Relaxed structures from a DFT study of In at the Σ3 (111)[1-10] symmetric tilt grain boundary in bcc Mo

They can include metastable forms and reference structures, such as a clean host or a free molecule. Learned potentials proposed many of the starting structures, and made any amorphous part.

A periodic cell (1 In and 119 Mo atoms), relaxed in r2SCAN with the first 20 atoms held:
120
Lattice="8.9117 0 0 4.4559 7.7178 0 0 0 27.8113" pbc="T T T"
Mo 3.343 1.931 0.007
Mo 7.799 1.931 0.007
Mo 5.571 5.79 0.007
Mo 10.027 5.79 0.007
Mo 1.059 0.777 1.217
Mo 5.514 0.777 1.217
Mo 3.287 4.636 1.217
Mo 7.742 4.636 1.217
Mo 5.517 3.34 1.918
Mo 9.973 3.34 1.918
Mo 7.745 7.199 1.918
Mo 12.201 7.199 1.918
Mo 5.622 3.091 25.906
Mo 10.078 3.091 25.906
Mo 7.85 6.95 25.906
Mo 12.306 6.95 25.906
Mo 1.17 0.511 26.603
Mo 5.626 0.511 26.603
Mo 3.398 4.37 26.603
Mo 7.854 4.37 26.603
Mo 3.286 2.057 2.855
Mo 7.742 2.056 2.854
Mo 5.514 5.917 2.855
Mo 9.97 5.917 2.854
Mo 1.063 0.759 3.785
Mo 5.518 0.759 3.785
Mo 3.29 4.62 3.785
Mo 7.746 4.619 3.787
Mo 5.516 3.335 4.671
Mo 9.971 3.335 4.671
Mo 7.744 7.192 4.672
Mo 12.2 7.194 4.673
Mo 3.288 2.042 5.573
Mo 7.744 2.04 5.574
Mo 5.514 5.901 5.574
Mo 9.973 5.901 5.574
Mo 1.065 0.753 6.492
Mo 5.515 0.753 6.493
Mo 3.289 4.607 6.492
Mo 7.745 4.609 6.492
Mo 5.52 3.321 7.399
Mo 9.973 3.321 7.399
Mo 7.746 7.179 7.396
Mo 12.202 7.179 7.404
Mo 3.291 2.031 8.31
Mo 7.747 2.028 8.312
Mo 5.514 5.893 8.311
Mo 9.979 5.892 8.311
Mo 1.065 0.742 9.223
Mo 5.516 0.742 9.225
Mo 3.29 4.595 9.221
Mo 7.747 4.598 9.218
Mo 5.532 3.311 10.1
Mo 9.968 3.31 10.102
Mo 7.75 7.15 10.096
Mo 12.203 7.169 10.119
Mo 3.292 2.019 11.026
Mo 7.749 2.011 11.039
Mo 5.504 5.887 11.03
Mo 9.99 5.885 11.034
Mo 1.07 0.727 11.972
Mo 5.516 0.729 11.981
Mo 3.295 4.591 11.966
Mo 7.756 4.572 11.96
Mo 7.745 7.076 12.644
Mo 5.571 3.339 12.67
Mo 9.94 3.326 12.686
Mo 12.206 7.159 12.692
In 3.336 1.927 13.912
Mo 7.79 1.897 13.909
Mo 5.538 5.799 13.915
Mo 10.041 5.797 13.913
Mo 7.834 6.933 15.133
Mo 12.285 6.979 15.13
Mo 5.662 3.146 15.159
Mo 9.985 3.158 15.177
Mo 1.146 0.552 15.85
Mo 3.373 4.402 15.84
Mo 5.606 0.548 15.858
Mo 7.823 4.42 15.864
Mo 3.376 1.829 16.798
Mo 7.832 1.813 16.793
Mo 5.595 5.695 16.784
Mo 10.072 5.697 16.789
Mo 5.615 3.125 17.724
Mo 10.048 3.125 17.726
Mo 7.832 6.967 17.72
Mo 12.291 6.973 17.703
Mo 1.155 0.539 18.6
Mo 5.606 0.539 18.601
Mo 3.381 4.394 18.6
Mo 7.835 4.398 18.605
Mo 3.382 1.824 19.513
Mo 7.837 1.819 19.512
Mo 5.606 5.685 19.51
Mo 10.069 5.686 19.511
Mo 5.612 3.105 20.425
Mo 10.066 3.106 20.426
Mo 7.84 6.963 20.424
Mo 12.295 6.964 20.418
Mo 1.161 0.531 21.33
Mo 5.611 0.53 21.331
Mo 3.386 4.384 21.329
Mo 7.842 4.388 21.33
Mo 3.389 1.807 22.249
Mo 7.844 1.807 22.249
Mo 5.616 5.668 22.248
Mo 10.074 5.668 22.248
Mo 12.303 6.95 23.15
Mo 5.619 3.093 23.152
Mo 10.075 3.093 23.152
Mo 7.847 6.95 23.152
Mo 1.162 0.523 24.038
Mo 5.619 0.524 24.037
Mo 3.391 4.384 24.037
Mo 7.847 4.383 24.036
Mo 3.396 1.797 24.967
Mo 7.852 1.797 24.968
Mo 5.624 5.657 24.968
Mo 10.08 5.657 24.968

A periodic cell (1 In and 119 Mo atoms), relaxed in r2SCAN with the first 20 atoms held:
120
Lattice="8.9117 0 0 4.4559 7.7178 0 0 0 27.8113" pbc="T T T"
Mo 3.343 1.931 0.007
Mo 7.799 1.931 0.007
Mo 5.571 5.79 0.007
Mo 10.027 5.79 0.007
Mo 1.059 0.777 1.217
Mo 5.514 0.777 1.217
Mo 3.287 4.636 1.217
Mo 7.742 4.636 1.217
Mo 5.517 3.34 1.918
Mo 9.973 3.34 1.918
Mo 7.745 7.199 1.918
Mo 12.201 7.199 1.918
Mo 5.622 3.091 25.906
Mo 10.078 3.091 25.906
Mo 7.85 6.95 25.906
Mo 12.306 6.95 25.906
Mo 1.17 0.511 26.603
Mo 5.626 0.511 26.603
Mo 3.398 4.37 26.603
Mo 7.854 4.37 26.603
Mo 3.288 2.061 2.854
Mo 7.741 2.061 2.854
Mo 5.514 5.919 2.854
Mo 9.97 5.92 2.861
Mo 1.063 0.765 3.783
Mo 5.519 0.765 3.786
Mo 3.29 4.624 3.787
Mo 7.746 4.624 3.786
Mo 5.516 3.343 4.674
Mo 9.972 3.336 4.676
Mo 7.739 7.205 4.677
Mo 12.206 7.205 4.677
Mo 3.289 2.052 5.58
Mo 7.744 2.051 5.58
Mo 5.516 5.911 5.579
Mo 9.973 5.91 5.573
Mo 1.062 0.764 6.513
Mo 5.518 0.757 6.492
Mo 3.284 4.625 6.494
Mo 7.752 4.625 6.493
Mo 5.519 3.334 7.403
Mo 9.975 3.338 7.399
Mo 7.75 7.191 7.4
Mo 12.2 7.191 7.4
Mo 3.301 2.051 8.316
Mo 7.739 2.051 8.315
Mo 5.52 5.897 8.316
Mo 9.974 5.909 8.332
Mo 1.064 0.756 9.209
Mo 5.52 0.751 9.215
Mo 3.288 4.617 9.216
Mo 7.752 4.617 9.215
Mo 5.523 3.322 10.099
Mo 9.979 3.3 10.108
Mo 7.723 7.193 10.118
Mo 12.233 7.192 10.115
Mo 3.323 2.054 11.046
Mo 7.722 2.054 11.045
Mo 5.522 5.857 11.049
Mo 9.977 5.895 11.007
Mo 5.528 0.747 11.933
Mo 3.303 4.595 11.942
Mo 7.748 4.592 11.941
In 1.073 0.729 12.323
Mo 5.52 3.314 12.73
Mo 9.98 3.448 12.722
Mo 7.878 7.105 12.718
Mo 12.084 7.107 12.722
Mo 3.358 1.937 13.901
Mo 7.775 1.943 13.909
Mo 5.572 5.772 13.9
Mo 10.02 5.805 13.861
Mo 10.073 3.086 15.15
Mo 5.618 3.116 15.157
Mo 7.806 6.994 15.159
Mo 12.338 6.992 15.155
Mo 5.617 0.54 15.836
Mo 3.387 4.404 15.836
Mo 7.848 4.405 15.839
Mo 1.162 0.546 15.898
Mo 10.078 5.684 16.738
Mo 3.4 1.828 16.784
Mo 7.843 1.827 16.785
Mo 5.621 5.673 16.786
Mo 5.619 3.111 17.713
Mo 10.075 3.121 17.715
Mo 7.854 6.966 17.718
Mo 12.297 6.967 17.716
Mo 1.167 0.532 18.592
Mo 5.623 0.524 18.595
Mo 3.388 4.394 18.597
Mo 7.857 4.394 18.596
Mo 3.397 1.819 19.504
Mo 7.849 1.819 19.504
Mo 5.623 5.674 19.505
Mo 10.079 5.677 19.506
Mo 5.624 3.099 20.419
Mo 10.079 3.096 20.421
Mo 7.849 6.96 20.421
Mo 12.31 6.96 20.421
Mo 1.169 0.524 21.329
Mo 5.624 0.524 21.326
Mo 3.397 4.382 21.327
Mo 7.852 4.382 21.326
Mo 3.398 1.804 22.247
Mo 7.852 1.804 22.247
Mo 5.625 5.662 22.247
Mo 10.081 5.663 22.242
Mo 5.626 3.088 23.148
Mo 10.082 3.09 23.149
Mo 7.854 6.947 23.149
Mo 12.309 6.947 23.15
Mo 1.167 0.522 24.034
Mo 5.624 0.521 24.035
Mo 3.395 4.381 24.035
Mo 7.852 4.381 24.034
Mo 3.399 1.797 24.967
Mo 7.854 1.797 24.968
Mo 5.627 5.655 24.967
Mo 10.082 5.656 24.969

A periodic cell (1 In and 119 Mo atoms), relaxed in r2SCAN with the first 20 atoms held:
120
Lattice="8.9117 0 0 4.4559 7.7178 0 0 0 27.8113" pbc="T T T"
Mo 3.343 1.931 0.007
Mo 7.799 1.931 0.007
Mo 5.571 5.79 0.007
Mo 10.027 5.79 0.007
Mo 1.059 0.777 1.217
Mo 5.514 0.777 1.217
Mo 3.287 4.636 1.217
Mo 7.742 4.636 1.217
Mo 5.517 3.34 1.918
Mo 9.973 3.34 1.918
Mo 7.745 7.199 1.918
Mo 12.201 7.199 1.918
Mo 5.622 3.091 25.906
Mo 10.078 3.091 25.906
Mo 7.85 6.95 25.906
Mo 12.306 6.95 25.906
Mo 1.17 0.511 26.603
Mo 5.626 0.511 26.603
Mo 3.398 4.37 26.603
Mo 7.854 4.37 26.603
Mo 3.286 2.06 2.855
Mo 7.742 2.06 2.855
Mo 5.514 5.918 2.855
Mo 9.97 5.919 2.853
Mo 1.063 0.763 3.788
Mo 5.519 0.762 3.787
Mo 3.29 4.623 3.788
Mo 7.747 4.623 3.788
Mo 5.516 3.34 4.674
Mo 9.972 3.341 4.673
Mo 7.745 7.198 4.673
Mo 12.199 7.199 4.673
Mo 3.29 2.048 5.574
Mo 7.744 2.048 5.574
Mo 5.517 5.907 5.575
Mo 9.973 5.907 5.579
Mo 1.062 0.76 6.492
Mo 5.518 0.761 6.495
Mo 3.291 4.618 6.495
Mo 7.746 4.618 6.495
Mo 5.519 3.33 7.403
Mo 9.975 3.327 7.4
Mo 7.744 7.191 7.401
Mo 12.206 7.191 7.401
Mo 3.294 2.044 8.318
Mo 7.746 2.044 8.317
Mo 5.52 5.9 8.317
Mo 9.976 5.902 8.315
Mo 5.52 0.745 9.226
Mo 1.065 0.751 9.229
Mo 3.287 4.615 9.227
Mo 7.754 4.615 9.226
Mo 5.523 3.317 10.108
Mo 9.979 3.326 10.104
Mo 7.759 7.172 10.107
Mo 12.199 7.172 10.107
Mo 3.302 2.037 11.038
Mo 7.743 2.037 11.035
Mo 5.523 5.885 11.038
Mo 9.979 5.894 11.084
Mo 1.071 0.737 11.924
Mo 5.526 0.735 11.988
Mo 3.294 4.598 11.985
Mo 7.759 4.598 11.983
Mo 5.527 3.31 12.662
Mo 9.98 3.266 12.659
Mo 7.725 7.185 12.672
Mo 12.242 7.189 12.668
Mo 3.351 1.938 13.925
Mo 7.782 1.936 13.924
Mo 5.564 5.758 13.915
Mo 10.027 5.771 13.963
Mo 5.605 3.11 15.09
Mo 10.063 3.261 15.102
Mo 7.948 6.905 15.101
Mo 12.171 6.902 15.1
In 1.145 0.556 15.499
Mo 5.604 0.552 15.881
Mo 3.385 4.402 15.887
Mo 7.825 4.403 15.883
Mo 3.411 1.842 16.777
Mo 7.805 1.843 16.774
Mo 5.609 5.649 16.777
Mo 10.065 5.683 16.817
Mo 5.61 3.112 17.723
Mo 10.065 3.082 17.703
Mo 7.817 6.982 17.713
Mo 12.315 6.984 17.71
Mo 1.157 0.531 18.614
Mo 5.613 0.527 18.607
Mo 3.381 4.393 18.609
Mo 7.844 4.393 18.607
Mo 3.394 1.822 19.506
Mo 7.833 1.822 19.505
Mo 5.614 5.667 19.507
Mo 10.071 5.674 19.491
Mo 5.615 3.1 20.42
Mo 10.071 3.103 20.422
Mo 7.847 6.956 20.423
Mo 12.296 6.957 20.423
Mo 1.162 0.523 21.309
Mo 5.617 0.518 21.328
Mo 3.384 4.386 21.329
Mo 7.85 4.385 21.329
Mo 3.392 1.805 22.242
Mo 7.847 1.804 22.241
Mo 5.619 5.663 22.243
Mo 10.075 5.664 22.249
Mo 5.621 3.089 23.149
Mo 10.077 3.082 23.145
Mo 7.844 6.951 23.146
Mo 12.31 6.951 23.145
Mo 1.164 0.522 24.04
Mo 5.62 0.523 24.036
Mo 3.392 4.381 24.037
Mo 7.848 4.38 24.036
Mo 3.397 1.797 24.968
Mo 7.851 1.797 24.968
Mo 5.624 5.654 24.968
Mo 10.081 5.655 24.962

A periodic cell (1 In and 119 Mo atoms), relaxed in r2SCAN with the first 20 atoms held:
120
Lattice="8.9117 0 0 4.4559 7.7178 0 0 0 27.8113" pbc="T T T"
Mo 3.343 1.931 0.007
Mo 7.799 1.931 0.007
Mo 5.571 5.79 0.007
Mo 10.027 5.79 0.007
Mo 1.059 0.777 1.217
Mo 5.514 0.777 1.217
Mo 3.287 4.636 1.217
Mo 7.742 4.636 1.217
Mo 5.517 3.34 1.918
Mo 9.973 3.34 1.918
Mo 7.745 7.199 1.918
Mo 12.201 7.199 1.918
Mo 5.622 3.091 25.906
Mo 10.078 3.091 25.906
Mo 7.85 6.95 25.906
Mo 12.306 6.95 25.906
Mo 1.17 0.511 26.603
Mo 5.626 0.511 26.603
Mo 3.398 4.37 26.603
Mo 7.854 4.37 26.603
Mo 3.282 2.061 2.847
Mo 7.741 2.06 2.846
Mo 5.511 5.922 2.848
Mo 9.968 5.92 2.851
Mo 1.059 0.767 3.786
Mo 5.514 0.764 3.784
Mo 3.285 4.627 3.784
Mo 7.744 4.627 3.783
Mo 5.51 3.344 4.658
Mo 9.966 3.344 4.667
Mo 7.737 7.204 4.667
Mo 12.196 7.204 4.667
Mo 3.283 2.055 5.571
Mo 7.736 2.056 5.57
Mo 5.51 5.911 5.572
Mo 9.965 5.914 5.573
Mo 1.053 0.767 6.487
Mo 5.509 0.765 6.487
Mo 3.28 4.627 6.485
Mo 7.739 4.627 6.486
Mo 5.509 3.339 7.375
Mo 9.964 3.332 7.399
Mo 7.732 7.202 7.399
Mo 12.197 7.203 7.399
Mo 3.273 2.047 8.306
Mo 7.743 2.047 8.305
Mo 5.508 5.92 8.305
Mo 9.964 5.912 8.318
Mo 1.052 0.762 9.25
Mo 5.506 0.753 9.213
Mo 3.271 4.629 9.21
Mo 7.742 4.629 9.211
Mo 5.508 3.333 9.979
Mo 9.964 3.301 10.102
Mo 7.712 7.202 10.104
Mo 12.218 7.202 10.103
Mo 9.962 5.904 11.009
Mo 3.289 2.054 11.064
Mo 7.727 2.053 11.059
Mo 5.506 5.892 11.073
Mo 5.506 0.663 11.939
Mo 3.213 4.657 11.937
Mo 7.806 4.66 11.941
Mo 1.055 0.751 12.034
In 5.511 3.314 12.632
Mo 9.963 3.353 12.688
Mo 7.757 7.177 12.7
Mo 12.169 7.178 12.697
Mo 10.009 5.788 13.922
Mo 3.308 1.903 13.975
Mo 7.806 1.907 13.964
Mo 5.56 5.826 14.002
Mo 10.065 3.081 15.126
Mo 7.811 6.957 15.138
Mo 12.31 6.953 15.134
Mo 5.606 3.089 15.177
Mo 5.604 0.523 15.842
Mo 1.145 0.536 15.887
Mo 3.37 4.385 15.871
Mo 7.837 4.383 15.86
Mo 3.379 1.802 16.794
Mo 7.838 1.802 16.79
Mo 5.608 5.663 16.798
Mo 10.064 5.662 16.776
Mo 5.607 3.093 17.735
Mo 10.062 3.097 17.725
Mo 7.835 6.956 17.721
Mo 12.289 6.957 17.723
Mo 1.154 0.518 18.612
Mo 5.611 0.516 18.606
Mo 3.382 4.374 18.607
Mo 7.839 4.373 18.606
Mo 3.385 1.805 19.509
Mo 7.838 1.805 19.509
Mo 5.612 5.663 19.509
Mo 10.067 5.665 19.506
Mo 5.613 3.089 20.43
Mo 10.069 3.089 20.427
Mo 7.841 6.946 20.426
Mo 12.297 6.946 20.427
Mo 1.159 0.514 21.335
Mo 5.615 0.513 21.333
Mo 3.385 4.374 21.334
Mo 7.844 4.374 21.333
Mo 3.389 1.796 22.251
Mo 7.846 1.795 22.251
Mo 5.618 5.657 22.252
Mo 10.073 5.655 22.25
Mo 5.619 3.083 23.151
Mo 10.075 3.083 23.155
Mo 7.848 6.942 23.153
Mo 12.303 6.942 23.154
Mo 1.163 0.518 24.038
Mo 5.619 0.517 24.038
Mo 3.392 4.377 24.038
Mo 7.847 4.376 24.038
Mo 3.396 1.794 24.971
Mo 7.851 1.794 24.971
Mo 5.624 5.652 24.971
Mo 10.079 5.653 24.971

A periodic cell (1 In and 119 Mo atoms), relaxed in r2SCAN with the first 20 atoms held:
120
Lattice="8.9117 0 0 4.4559 7.7178 0 0 0 27.8113" pbc="T T T"
Mo 3.343 1.931 0.007
Mo 7.799 1.931 0.007
Mo 5.571 5.79 0.007
Mo 10.027 5.79 0.007
Mo 1.059 0.777 1.217
Mo 5.514 0.777 1.217
Mo 3.287 4.636 1.217
Mo 7.742 4.636 1.217
Mo 5.517 3.34 1.918
Mo 9.973 3.34 1.918
Mo 7.745 7.199 1.918
Mo 12.201 7.199 1.918
Mo 5.622 3.091 25.906
Mo 10.078 3.091 25.906
Mo 7.85 6.95 25.906
Mo 12.306 6.95 25.906
Mo 1.17 0.511 26.603
Mo 5.626 0.511 26.603
Mo 3.398 4.37 26.603
Mo 7.854 4.37 26.603
Mo 3.286 2.062 2.852
Mo 7.741 2.063 2.851
Mo 5.514 5.921 2.852
Mo 9.97 5.921 2.852
Mo 1.062 0.768 3.784
Mo 5.518 0.768 3.785
Mo 3.29 4.627 3.784
Mo 7.746 4.627 3.785
Mo 5.516 3.347 4.672
Mo 9.971 3.347 4.669
Mo 7.744 7.205 4.668
Mo 12.2 7.205 4.669
Mo 3.287 2.056 5.57
Mo 7.745 2.056 5.57
Mo 5.516 5.917 5.571
Mo 9.972 5.916 5.572
Mo 1.061 0.77 6.488
Mo 5.517 0.768 6.488
Mo 3.288 4.628 6.489
Mo 7.747 4.628 6.489
Mo 5.518 3.342 7.393
Mo 9.973 3.343 7.395
Mo 7.747 7.201 7.395
Mo 12.201 7.202 7.396
Mo 3.291 2.057 8.314
Mo 7.745 2.057 8.314
Mo 5.518 5.914 8.313
Mo 9.974 5.914 8.317
Mo 1.063 0.766 9.21
Mo 5.517 0.769 9.216
Mo 3.291 4.628 9.217
Mo 7.744 4.628 9.216
Mo 5.52 3.336 10.088
Mo 9.977 3.332 10.101
Mo 7.75 7.189 10.098
Mo 12.205 7.189 10.1
Mo 3.289 2.052 11.027
Mo 7.748 2.052 11.024
Mo 5.519 5.913 11.035
Mo 9.975 5.914 11.046
Mo 1.073 0.749 11.939
Mo 5.522 0.751 11.951
Mo 3.293 4.616 11.979
Mo 7.753 4.619 11.969
Mo 5.519 3.334 12.647
Mo 9.973 3.312 12.68
Mo 7.742 7.202 12.695
Mo 12.216 7.208 12.69
Mo 3.311 1.92 13.846
Mo 7.838 1.913 13.828
Mo 5.568 5.815 13.862
Mo 10.028 5.782 13.902
Mo 10.08 3.118 15.118
Mo 7.869 6.939 15.132
Mo 12.289 6.938 15.127
In 5.613 3.104 15.192
Mo 1.165 0.531 15.788
Mo 5.625 0.44 15.884
Mo 3.315 4.426 15.881
Mo 7.925 4.419 15.88
Mo 7.839 1.814 16.749
Mo 3.408 1.812 16.756
Mo 5.624 5.655 16.765
Mo 10.079 5.665 16.812
Mo 10.078 3.069 17.718
Mo 7.825 6.97 17.72
Mo 12.332 6.97 17.72
Mo 5.624 3.094 17.845
Mo 1.168 0.522 18.573
Mo 5.626 0.509 18.611
Mo 3.386 4.381 18.611
Mo 7.863 4.38 18.612
Mo 3.389 1.802 19.518
Mo 7.86 1.802 19.518
Mo 5.624 5.674 19.517
Mo 10.08 5.665 19.503
Mo 5.624 3.09 20.448
Mo 10.081 3.084 20.424
Mo 7.846 6.953 20.423
Mo 12.315 6.952 20.423
Mo 1.169 0.515 21.335
Mo 5.625 0.514 21.337
Mo 3.395 4.376 21.336
Mo 7.855 4.376 21.336
Mo 7.852 1.799 22.25
Mo 10.082 5.658 22.248
Mo 3.4 1.799 22.251
Mo 5.625 5.655 22.251
Mo 5.626 3.084 23.165
Mo 10.082 3.083 23.155
Mo 7.853 6.943 23.155
Mo 12.311 6.943 23.155
Mo 1.167 0.518 24.037
Mo 5.624 0.516 24.038
Mo 3.394 4.379 24.039
Mo 7.853 4.378 24.039
Mo 3.397 1.793 24.976
Mo 7.856 1.793 24.976
Mo 5.627 5.655 24.974
Mo 10.082 5.653 24.972

A periodic cell (1 In and 119 Mo atoms), relaxed in r2SCAN with the first 20 atoms held:
120
Lattice="8.9117 0 0 4.4559 7.7178 0 0 0 27.8113" pbc="T T T"
Mo 3.343 1.931 0.007
Mo 7.799 1.931 0.007
Mo 5.571 5.79 0.007
Mo 10.027 5.79 0.007
Mo 1.059 0.777 1.217
Mo 5.514 0.777 1.217
Mo 3.287 4.636 1.217
Mo 7.742 4.636 1.217
Mo 5.517 3.34 1.918
Mo 9.973 3.34 1.918
Mo 7.745 7.199 1.918
Mo 12.201 7.199 1.918
Mo 5.622 3.091 25.906
Mo 10.078 3.091 25.906
Mo 7.85 6.95 25.906
Mo 12.306 6.95 25.906
Mo 1.17 0.511 26.603
Mo 5.626 0.511 26.603
Mo 3.398 4.37 26.603
Mo 7.854 4.37 26.603
Mo 3.285 2.066 2.853
Mo 7.74 2.065 2.855
Mo 5.512 5.924 2.854
Mo 9.969 5.924 2.854
Mo 1.065 0.776 3.79
Mo 5.512 0.776 3.791
Mo 3.288 4.627 3.79
Mo 7.744 4.632 3.788
Mo 5.515 3.353 4.68
Mo 9.967 3.353 4.679
Mo 7.741 7.211 4.678
Mo 12.197 7.212 4.672
Mo 3.285 2.065 5.581
Mo 7.74 2.058 5.579
Mo 5.507 5.928 5.579
Mo 9.974 5.928 5.579
Mo 1.055 0.777 6.491
Mo 5.516 0.777 6.492
Mo 3.285 4.641 6.491
Mo 7.741 4.638 6.503
Mo 5.524 3.361 7.397
Mo 9.958 3.361 7.396
Mo 7.741 7.201 7.4
Mo 12.197 7.212 7.421
Mo 3.285 2.069 8.275
Mo 7.741 2.053 8.314
Mo 5.499 5.935 8.313
Mo 9.982 5.936 8.313
Mo 1.067 0.79 9.242
Mo 5.503 0.789 9.241
Mo 3.284 4.626 9.242
Mo 7.741 4.638 9.222
Mo 5.576 3.384 10.102
Mo 9.913 3.382 10.101
Mo 7.742 7.127 10.102
Mo 12.199 7.207 10.114
In 3.289 2.055 11.105
Mo 7.74 2.079 11.063
Mo 5.521 5.924 11.055
Mo 9.96 5.926 11.055
Mo 0.981 0.734 12.029
Mo 5.598 0.73 12.036
Mo 3.288 4.716 12.011
Mo 7.745 4.632 12.09
Mo 5.469 3.333 12.691
Mo 10.012 3.335 12.684
Mo 7.74 7.244 12.692
Mo 12.199 7.207 12.708
Mo 5.565 5.776 13.942
Mo 10.032 5.772 13.947
Mo 3.345 1.922 13.971
Mo 7.803 1.926 13.96
Mo 5.651 3.084 15.123
Mo 10.055 3.083 15.124
Mo 7.854 6.914 15.113
Mo 12.307 6.938 15.133
Mo 1.172 0.508 15.843
Mo 5.619 0.509 15.844
Mo 3.396 4.362 15.837
Mo 7.853 4.368 15.873
Mo 3.399 1.787 16.783
Mo 7.854 1.784 16.789
Mo 5.624 5.649 16.781
Mo 10.085 5.648 16.783
Mo 5.621 3.079 17.707
Mo 10.083 3.079 17.707
Mo 7.852 6.944 17.708
Mo 12.308 6.939 17.709
Mo 1.174 0.503 18.6
Mo 5.624 0.503 18.6
Mo 3.399 4.359 18.6
Mo 7.854 4.363 18.596
Mo 3.399 1.792 19.503
Mo 7.855 1.792 19.501
Mo 5.626 5.65 19.5
Mo 10.083 5.65 19.5
Mo 5.627 3.078 20.421
Mo 10.081 3.078 20.42
Mo 7.854 6.935 20.42
Mo 12.31 6.936 20.421
Mo 1.171 0.504 21.325
Mo 5.627 0.504 21.325
Mo 3.399 4.364 21.325
Mo 7.855 4.364 21.328
Mo 3.398 1.789 22.243
Mo 7.855 1.789 22.246
Mo 5.627 5.647 22.244
Mo 10.083 5.648 22.244
Mo 5.627 3.076 23.148
Mo 10.083 3.076 23.148
Mo 7.855 6.936 23.148
Mo 12.311 6.936 23.147
Mo 1.169 0.513 24.035
Mo 5.625 0.513 24.035
Mo 3.397 4.372 24.035
Mo 7.852 4.372 24.035
Mo 3.399 1.791 24.969
Mo 7.855 1.791 24.968
Mo 5.627 5.65 24.968
Mo 10.083 5.65 24.968

A slab (1 In and 120 Mo atoms), relaxed in r2SCAN with the first 20 atoms held:
121
Lattice="8.9117 0 0 4.4559 7.7178 0 0 0 39.11" pbc="T T F"
Mo 5.629 3.098 18.113
Mo 10.085 3.098 18.113
Mo 7.857 6.957 18.113
Mo 12.313 6.957 18.113
Mo 1.177 0.522 18.783
Mo 5.633 0.522 18.783
Mo 3.405 4.381 18.783
Mo 7.861 4.381 18.783
Mo 3.335 1.945 20.019
Mo 7.791 1.945 20.019
Mo 5.563 5.804 20.019
Mo 10.019 5.804 20.019
Mo 1.04 0.786 21.205
Mo 5.496 0.786 21.205
Mo 3.268 4.644 21.205
Mo 7.724 4.644 21.205
Mo 5.498 3.351 21.928
Mo 9.954 3.351 21.928
Mo 7.726 7.21 21.928
Mo 12.182 7.21 21.928
Mo 3.404 1.798 6.501
Mo 7.86 1.798 6.501
Mo 5.632 5.656 6.501
Mo 10.088 5.657 6.501
Mo 5.633 3.088 7.221
Mo 10.088 3.088 7.221
Mo 7.861 6.947 7.221
Mo 12.316 6.947 7.221
Mo 1.177 0.514 7.931
Mo 5.633 0.514 7.931
Mo 3.405 4.373 7.931
Mo 7.86 4.373 7.931
Mo 3.405 1.802 8.952
Mo 7.861 1.802 8.952
Mo 5.633 5.661 8.952
Mo 10.089 5.661 8.952
Mo 5.633 3.088 9.84
Mo 10.089 3.088 9.84
Mo 7.861 6.947 9.84
Mo 12.317 6.947 9.84
Mo 1.177 0.517 10.788
Mo 5.633 0.517 10.788
Mo 3.405 4.376 10.788
Mo 7.861 4.376 10.788
Mo 3.405 1.804 11.69
Mo 7.861 1.804 11.69
Mo 5.633 5.663 11.69
Mo 10.089 5.663 11.69
Mo 5.634 3.088 12.614
Mo 10.089 3.088 12.614
Mo 7.862 6.947 12.614
Mo 12.317 6.947 12.614
Mo 1.178 0.515 13.509
Mo 5.634 0.515 13.509
Mo 3.406 4.374 13.509
Mo 7.862 4.374 13.509
Mo 3.406 1.8 14.42
Mo 7.862 1.8 14.42
Mo 5.634 5.659 14.42
Mo 10.09 5.659 14.42
Mo 5.635 3.088 15.319
Mo 10.091 3.088 15.319
Mo 7.863 6.947 15.319
Mo 12.318 6.947 15.32
Mo 1.176 0.523 16.22
Mo 5.631 0.523 16.22
Mo 3.403 4.382 16.22
Mo 7.859 4.382 16.22
Mo 3.407 1.801 17.153
Mo 7.863 1.802 17.153
Mo 5.635 5.66 17.153
Mo 10.09 5.66 17.153
Mo 3.266 2.072 22.868
Mo 7.722 2.073 22.866
Mo 5.494 5.932 22.867
Mo 9.95 5.932 22.867
Mo 1.04 0.78 23.795
Mo 5.499 0.78 23.795
Mo 3.27 4.642 23.795
Mo 7.725 4.641 23.796
Mo 5.494 3.359 24.685
Mo 9.95 3.359 24.685
Mo 7.721 7.217 24.686
Mo 12.177 7.218 24.691
Mo 3.266 2.07 25.578
Mo 7.722 2.072 25.584
Mo 5.495 5.928 25.584
Mo 9.949 5.928 25.584
Mo 1.039 0.783 26.505
Mo 5.495 0.783 26.505
Mo 3.267 4.643 26.504
Mo 7.723 4.641 26.495
Mo 5.493 3.355 27.413
Mo 9.953 3.355 27.413
Mo 7.723 7.217 27.414
Mo 12.179 7.216 27.41
Mo 3.266 2.071 28.326
Mo 7.722 2.067 28.33
Mo 5.491 5.932 28.33
Mo 9.954 5.932 28.33
Mo 1.026 0.775 29.247
Mo 5.507 0.775 29.247
Mo 7.723 4.642 29.244
Mo 3.267 4.656 29.247
Mo 5.495 3.356 30.155
Mo 9.95 3.356 30.155
Mo 7.723 7.213 30.155
Mo 12.179 7.214 30.192
Mo 3.267 2.067 31.008
Mo 7.723 2.051 31.143
Mo 5.48 5.934 31.144
Mo 9.966 5.934 31.144
Mo 1.06 0.794 31.931
Mo 5.474 0.794 31.931
Mo 3.267 4.618 31.933
Mo 7.723 4.642 31.854
Mo 5.546 3.381 32.636
Mo 9.899 3.382 32.636
Mo 7.723 7.151 32.636
Mo 12.179 7.211 32.659
In 3.266 2.069 33.882
